Relaxed structures: amorphous In46Zn35W19 oxide

A learned potential made each cell by melting and quenching, and DFT then relaxed it at 0 K.

A cell of the glass, with its volume free (In18O61W7Zn13), relaxed in r2SCAN+rVV10:
99
Lattice="10.8953 0 0 0 10.8953 0 0 0 10.8953" pbc="T T T"
In 8.962 2.358 0.019
Zn 4.2 1.213 0.241
O 1.464 5.974 0.21
Zn 7.278 10.482 0.268
W 0.584 10.589 0.39
In 2.453 7.706 0.571
O 5.334 10.556 0.601
O 9.562 6.43 0.668
O 4.543 5.042 0.907
O 7.543 3.655 0.965
O 10.324 3.804 0.988
O 6.777 6.551 1.177
O 10.084 9.726 1.213
O 8.118 0.94 1.251
O 4.418 7.874 1.643
O 5.057 2.101 1.795
O 2.012 3.45 1.788
O 1.683 10.849 1.769
In 8.371 5.165 2.158
Zn 6.915 2.3 2.315
O 10.666 1.545 2.378
W 5.406 6.53 2.439
In 10.505 7.616 2.497
O 1.682 8.109 2.455
Zn 5.38 10.833 2.534
W 0.308 3.225 2.589
In 3.998 3.694 2.602
In 9.178 0.01 2.976
O 6.259 4.847 3.097
O 3.823 5.781 3.242
O 8.785 6.848 3.305
O 7.153 10.411 3.312
O 0.559 5.792 3.406
O 9.606 3.941 3.457
O 3.851 0.095 3.585
In 2.002 9.921 3.678
O 6.095 7.403 3.818
O 10.484 9.378 3.821
O 7.223 2.418 4.162
In 2.253 6.674 4.224
O 0.986 3.097 4.299
O 4.215 3.304 4.606
O 9.634 0.773 5.024
In 6.222 3.981 5.07
In 7.846 7.198 5.069
Zn 6.599 10.38 5.131
In 3.772 1.374 5.224
In 10.689 4.903 5.179
O 2.433 8.466 5.202
O 1.848 0.457 5.256
O 4.983 9.24 5.251
Zn 8.602 2.334 5.446
Zn 9.639 9.795 5.564
Zn 0.419 1.752 5.652
O 1.895 5.256 5.873
O 7.732 5.31 5.87
O 10.129 6.844 5.963
O 7.858 9.041 6.015
O 3.996 6.603 6.146
O 5.655 0.898 6.153
O 10.002 3.384 6.442
W 4.127 8.401 6.514
O 5.221 4.496 6.849
O 3.023 2.927 6.92
W 3.428 4.749 6.887
Zn 1.377 10.373 6.895
O 7.267 2.737 6.99
O 10.728 9.28 7.053
O 3.059 9.625 7.459
O 0.906 1.252 7.623
W 10.465 7.51 7.66
O 5.494 8.337 7.684
In 8.168 4.537 7.804
W 6.29 1.375 7.958
Zn 7.318 8.969 8.044
O 7.396 0.02 8.221
Zn 10.716 2.667 8.26
O 1.149 7.26 8.298
O 9.858 5.79 8.392
O 4.612 0.956 8.5
O 3.206 5.22 8.546
O 8.996 8.121 8.696
In 2.585 1.996 8.767
O 9.31 3.45 9.257
O 7.033 5.424 9.35
Zn 3.03 9.809 9.365
O 6.708 2.303 9.523
O 1.213 3.559 9.46
O 3.703 8.147 9.925
O 4.036 2.957 10.118
In 10.692 5.081 10.198
O 7.041 8.859 10.225
O 2.481 0.517 10.259
In 8.001 7.025 10.312
O 1.126 9.154 10.333
O 10.591 1.011 10.416
In 5.926 4.055 10.517
In 2.745 4.464 10.679
Zn 5.237 8.692 10.835

A cell of the glass, with its volume free (In18O62W7Zn14), relaxed in r2SCAN+rVV10:
101
Lattice="10.9175 0 0 0 10.9175 0 0 0 10.9175" pbc="T T T"
O 7.446 0.122 0.046
W 6.299 4.353 0.323
O 9.947 0.145 0.395
Zn 9.933 7.021 0.462
O 8.276 8.077 0.497
W 5.76 10.261 0.466
In 8.557 1.856 0.607
In 0.738 4.082 0.839
Zn 3.338 5.788 0.822
O 1.483 10.502 0.803
O 2.329 7.456 0.906
O 4.113 10.612 1.109
O 5.205 5.486 1.161
In 2.721 1.288 1.364
O 7.032 3.247 1.507
O 0.886 2.242 1.958
O 4.213 2.773 2.018
O 6.464 9.595 2.022
O 2.076 5.025 2.202
In 10.811 10.324 2.177
O 10.285 6.88 2.35
Zn 7.776 8.155 2.399
O 9.008 1.358 2.622
O 10.019 3.909 2.564
In 1.474 7.063 2.761
O 6.188 1.028 2.914
O 9.17 9.446 3.197
O 3.295 0.775 3.402
Zn 7.73 10.797 3.382
W 4.926 2.102 3.524
W 10.39 2.375 3.508
O 3.567 7.673 3.485
O 1.097 9.043 3.477
Zn 10.043 5.58 3.737
O 6.448 7.198 3.677
O 0.329 0.68 3.849
In 3.141 9.679 3.908
Zn 2.293 4.459 4.033
O 5.968 3.352 4.309
O 0.994 5.935 4.54
O 0.758 3.15 4.619
O 4.195 5.454 4.679
O 3.396 2.93 4.778
W 4.871 7.145 4.779
O 8.684 5.055 5.039
In 10.448 9.11 4.988
In 1.982 1.422 5.143
O 9.256 2.246 5.105
Zn 7.746 6.84 5.141
O 4.908 9.125 5.089
O 7.229 10.086 5.179
O 5.06 0.988 5.311
Zn 7.641 3.422 5.336
O 2.374 10.446 5.699
O 9.251 7.659 5.801
O 9.752 10.807 6.054
O 6.052 6.741 6.222
W 5.849 10.585 6.199
In 4.46 3.846 6.316
Zn 1.617 6.491 6.27
O 3.433 7.366 6.283
Zn 9.807 4.918 6.604
O 0.66 8.39 6.663
W 9.957 1.386 7.002
O 0.781 1.674 6.962
O 6.471 3.677 6.974
O 6.895 0.652 7.35
In 2.539 9.094 7.254
O 9.369 3.133 7.501
O 4.58 10.031 7.546
O 3.21 4.864 7.596
Zn 6.763 5.496 7.601
O 0.312 5.791 7.559
O 4.175 2.266 7.836
In 9.919 7.615 7.832
O 8.602 5.805 8.113
Zn 4.023 6.583 8.126
In 6.231 2.184 8.639
O 8.156 8.622 8.562
O 9.808 0.618 8.659
In 3.605 0.586 8.903
O 2.493 7.568 8.868
O 1.874 10.382 8.924
O 5.629 6.158 9.03
Zn 3.308 3.602 9.189
Zn 1.345 5.897 9.208
In 9.258 4.272 9.428
In 7.047 7.364 9.833
O 7.666 2.965 9.916
O 10.656 8.357 9.888
O 5.317 0.724 10.003
In 0.551 0.965 10.091
O 5.166 3.567 10.055
In 8.961 9.751 10.068
O 2.432 1.902 10.228
O 2.34 4.738 10.399
In 1.772 8.806 10.429
O 5.544 8.806 10.396
O 10.645 5.49 10.468
O 10.344 2.776 10.568
O 7.689 5.441 10.744

A cell of the glass, with its volume free (In18O62W7Zn14), relaxed in r2SCAN+rVV10:
101
Lattice="10.8758 0 0 0 10.8758 0 0 0 10.8758" pbc="T T T"
O 7.724 3.599 0.082
O 4.615 7.994 0.128
O 7.406 9.297 0.177
In 3.409 6.213 0.348
Zn 8.885 1.617 0.549
W 8.671 7.945 0.525
O 1.305 10.684 0.473
O 4.256 0.684 0.851
W 6.168 3.696 1.034
Zn 9.368 4.599 1.005
O 10.303 2.891 1.103
In 1.138 8.779 1.191
O 2.226 2.712 1.322
O 9.18 6.438 1.479
In 5.694 8.901 1.553
O 9.938 9.049 1.611
O 5.903 5.304 1.738
In 2.353 0.786 2.017
O 3.191 5.546 2.248
O 8.61 0.969 2.299
O 6.08 2.489 2.313
O 0.889 7.049 2.4
O 7.456 8.014 2.481
O 2.758 9.57 2.45
Zn 2.42 3.875 2.789
O 8.465 4.137 2.822
O 5.579 10.307 3.023
In 10.046 2.583 3.205
In 9.744 10.251 3.242
O 0.474 0.753 3.283
In 7.948 6.142 3.31
O 4.735 7.945 3.305
In 6.933 0.912 3.564
In 4.448 5.83 3.876
O 3.316 0.608 4.032
O 0.841 3.596 4.032
W 0.579 7.134 4.14
W 3.634 9.339 4.135
O 9.854 6.372 4.245
Zn 6.758 8.908 4.299
O 2.48 7.946 4.419
O 3.43 3.911 4.501
Zn 7.512 3.55 4.575
O 6.512 5.203 4.573
O 0.046 8.832 4.637
O 8.165 10.299 4.572
O 8.856 2.197 4.842
Zn 1.496 0.686 4.972
O 6.23 2.101 5.133
O 1.405 5.869 5.192
O 5.139 9.423 5.329
In 4.184 2.196 5.434
O 7.725 7.604 5.494
W 1.408 4.001 5.818
O 4.428 6.482 5.809
O 2.663 9.892 5.862
Zn 9.104 0.587 5.951
O 2.147 2.257 6.221
O 0.13 0.42 6.317
Zn 5.809 5.36 6.472
O 10.777 3.817 6.615
Zn 2.925 6.817 6.841
In 0.671 9.324 6.802
O 4.697 0.996 7.175
O 5.106 3.668 7.2
O 2.424 4.787 7.189
W 8.205 7.785 7.199
O 9.436 9.079 7.177
In 4.429 9.864 7.208
In 6.525 2.097 7.387
O 8.051 0.708 7.531
O 1.295 7.499 7.628
Zn 1.596 1.248 7.834
O 6.883 6.29 7.799
O 9.405 6.522 7.789
O 8.059 3.374 8.05
O 4.017 8.056 8.119
O 6.97 8.852 8.202
Zn 9.365 2.024 8.437
O 1.427 10.256 8.548
In 3.726 4.137 8.724
In 8.256 5.11 9.047
O 0.318 2.051 9.063
O 3.096 2.117 9.236
In 0.473 6.442 9.221
Zn 7.659 10.472 9.184
In 5.696 7.371 9.286
Zn 2.631 8.876 9.312
O 4.051 10.348 9.381
O 6.215 1.136 9.598
O 4.773 5.569 9.752
Zn 0.152 0.102 9.88
O 9.166 0.524 9.951
W 4.451 1.094 10.027
O 2.081 4.934 9.97
O 10.169 4.913 10.012
O 9.948 8.039 10.141
O 7.572 6.759 10.353
O 1.845 7.584 10.537
In 0.975 3.284 10.597
O 4.89 3.148 10.766

A cell of the glass, with its volume free (In16O61W8Zn13), relaxed in r2SCAN+rVV10:
98
Lattice="10.9503 0 0 0 10.9503 0 0 0 10.9503" pbc="T T T"
In 4.574 0.992 0.225
Zn 9.516 4.323 0.192
O 1.895 4.386 0.183
In 1.107 6.48 0.354
O 6.037 7.868 0.414
O 2.284 1.727 0.558
O 9.228 10.603 0.644
In 3.991 4.832 0.709
O 4.889 2.901 0.833
O 3.115 6.813 1.056
Zn 7.041 6.306 1.15
O 10.653 8.085 1.16
O 3.956 10.396 1.381
W 1.606 2.953 1.609
O 10.75 3.094 1.636
In 4.435 8.405 1.617
O 1.086 10.562 1.559
O 7.881 2.273 1.748
W 10.468 9.813 1.675
O 8.72 4.945 1.904
Zn 6.353 3.35 1.971
O 5.656 5.211 1.972
O 0.625 5.871 2.351
O 7.925 7.638 2.407
O 2.841 4.019 2.507
In 9.706 6.617 2.59
Zn 2.029 6.996 2.972
In 2.757 10.911 3.058
O 1.66 1.878 3.215
In 8.995 3.27 3.206
O 2.894 8.762 3.241
O 10.087 9.833 3.409
O 5.541 8.141 3.599
Zn 5.161 5.336 3.823
O 4.522 0.783 3.92
O 7.434 9.823 3.969
O 3.378 6.171 4.068
O 7.004 3.405 4.223
O 9.826 1.733 4.331
W 7.343 7.926 4.268
Zn 2.595 4.357 4.402
O 9.191 7.275 4.595
O 6.711 6.152 4.654
O 0.726 7.414 4.702
Zn 5.706 10.434 4.689
O 9.442 4.782 4.899
O 1.541 10.615 4.929
In 5.425 2.269 5.048
In 3.818 7.927 4.97
In 8.658 0.204 5.091
O 4.352 4.05 5.135
In 0.77 1.624 5.189
Zn 0.145 9.211 5.188
O 1.067 4.829 5.444
W 10.703 6.054 5.506
O 6.832 0.75 5.923
In 7.537 4.726 5.97
O 4.498 9.625 6.044
O 7.197 8.26 6.06
O 2.394 2.306 6.284
O 9.67 9.824 6.28
Zn 2.671 10.204 6.445
O 4.35 6.928 6.782
Zn 4.099 4.972 6.855
O 2.039 8.348 6.866
O 10.65 1.287 7.031
O 4.81 1.923 7.014
O 8.354 2.985 6.978
O 10.45 6.523 7.169
O 5.887 4.401 7.345
In 5.64 8.425 7.457
W 3.143 1.711 7.905
O 2.156 0.211 8.003
W 9.661 2.394 8.033
O 10.806 3.77 7.979
O 7.854 5.633 7.99
Zn 8.86 9.679 7.973
In 6.407 0.943 8.11
O 2.585 5.595 8.122
W 2.673 7.437 8.29
O 6.752 9.802 8.406
O 8.556 0.788 8.664
O 2.591 2.988 8.978
Zn 9.325 6.579 8.962
O 4.103 8.253 8.997
O 4.459 0.906 9.122
W 6.581 4.606 9.108
Zn 1.205 4.411 9.18
O 6.778 2.828 9.409
O 8.855 8.405 9.427
O 1.48 7.691 9.58
O 5.042 5.221 9.784
O 9.595 2.712 9.977
O 10.607 5.591 10.103
O 7.678 5.277 10.459
In 7.244 9.239 10.455
O 6.55 0.201 10.851
In 8.202 1.429 10.859

A cell of the glass, with its volume free (In18O62W7Zn14), relaxed in r2SCAN+rVV10:
101
Lattice="10.9745 0 0 0 10.9745 0 0 0 10.9745" pbc="T T T"
O 3.857 8.104 0.017
Zn 10.973 1.348 0.087
O 0.558 3.161 0.121
Zn 9.831 3.954 0.243
O 3.434 4.295 0.31
Zn 4.51 6.007 0.498
O 5.862 9.735 0.724
O 6.358 6.556 0.851
In 3.82 10.203 0.851
W 9.77 9.839 1.059
O 3.685 1.581 1.237
O 8.902 5.371 1.165
Zn 1.723 3.967 1.318
O 8.616 8.169 1.279
Zn 6.722 0.455 1.365
O 0.183 10.937 1.485
O 5.601 3.52 1.778
Zn 6.648 8.274 1.839
O 9.685 2.727 2.037
In 6.989 4.958 2.095
O 8.386 10.661 2.069
O 3.7 6.316 2.226
O 10.817 8.638 2.218
O 1.023 5.628 2.282
In 10.151 6.653 2.349
O 3.045 9.982 2.684
O 5.775 0.685 3.067
In 4.508 2.406 3.082
O 2.7 3.796 3.092
Zn 1.363 9.319 3.152
W 2.59 5.775 3.486
O 6.159 9.002 3.537
W 9.682 2.919 3.773
O 8.074 4.151 3.773
O 6.811 6.223 3.814
Zn 4.506 10.337 3.872
O 1.764 7.324 4.077
In 7.442 10.644 4.109
O 9.288 6.735 4.25
O 10.543 4.397 4.328
O 8.49 1.676 4.449
O 0.146 1.835 4.462
O 4.034 6.101 4.725
O 3.816 1.878 4.924
In 5.483 7.576 4.945
O 0.83 9.615 5.027
O 9.157 10.071 5.046
In 1.957 2.713 5.184
W 7.947 5.527 5.215
O 1.974 4.794 5.292
O 4.129 9.278 5.468
In 9.957 8.256 5.596
O 6.361 0.58 5.755
In 10.789 0.21 5.926
Zn 0.272 5.351 6.025
In 2.254 8.43 6.006
O 8.465 3.999 6.194
O 6.415 5.684 6.208
In 7.846 1.877 6.447
O 6.685 8.52 6.37
Zn 3.36 5.474 6.519
O 8.855 6.534 6.619
O 0.557 7.183 6.636
Zn 4.751 2.193 6.654
O 1.465 1.45 6.868
In 5.513 10.142 7.004
O 4.078 3.927 7.228
O 3.458 7.233 7.29
O 9.55 1.156 7.398
O 10.966 4.187 7.524
O 10.143 9.313 7.502
O 4.006 0.624 7.576
O 6.478 2.732 7.695
O 1.939 9.819 7.716
Zn 7.372 7.479 7.759
Zn 0.034 2.425 8.139
In 5.708 4.677 8.21
In 9.167 4.865 8.242
W 2.399 0.385 8.495
O 7.017 0.08 8.572
In 0.006 7.814 8.688
O 4.831 9.033 8.697
O 7.336 5.805 8.834
In 9.033 10.393 8.825
W 3.642 7.682 9.216
O 0.779 1.015 9.255
O 7.803 8.539 9.349
O 4.501 6.102 9.411
O 1.865 7.524 9.426
O 3.382 2.147 9.538
In 7.285 2.012 9.581
O 8.949 3.235 9.599
O 9.946 6.295 9.61
Zn 6.318 9.706 9.869
O 2.896 10.577 10.039
O 5.785 3.689 10.09
O 10.308 9.187 10.394
In 8.151 6.851 10.597
O 9.081 0.423 10.683
O 5.865 1.367 10.913
W 4.361 2.752 10.881
